Relaxed structures: Ni3Sn2 with Pt on 6 of 12 Ni sites and Zn on 4 of 8 Sn sites

The cell and atoms relaxed within their starting symmetry. The learned potential PET-MAD chose the sites of any additives.

The crystal (Ni6Pt6Sn4Zn4), relaxed in r2SCAN:
20
Lattice="5.3993 0.0121 -0.0096 0.0169 7.0713 0.0732 -0.0155 0.0834 8.0674" pbc="T T T"
Sn 1.235 6.673 0.745
Ni 0.019 1.862 0.993
Pt 2.675 1.857 0.979
Ni 1.309 4.187 1.107
Sn 4.088 4.204 1.183
Sn 4.081 0.728 2.903
Ni 1.334 0.679 3.009
Pt 2.688 5.389 3.123
Pt 0.037 5.357 3.173
Zn 1.378 3.092 3.279
Zn 4.029 4.012 4.888
Pt -0.006 1.724 5.06
Pt 2.709 1.716 5.086
Zn 1.323 6.443 5.246
Ni 4.093 6.425 5.177
Sn 1.313 3.063 6.914
Ni 4.098 2.967 7.052
Pt 2.752 5.373 7.084
Ni 5.347 5.353 7.075
Zn 4.104 0.551 7.243
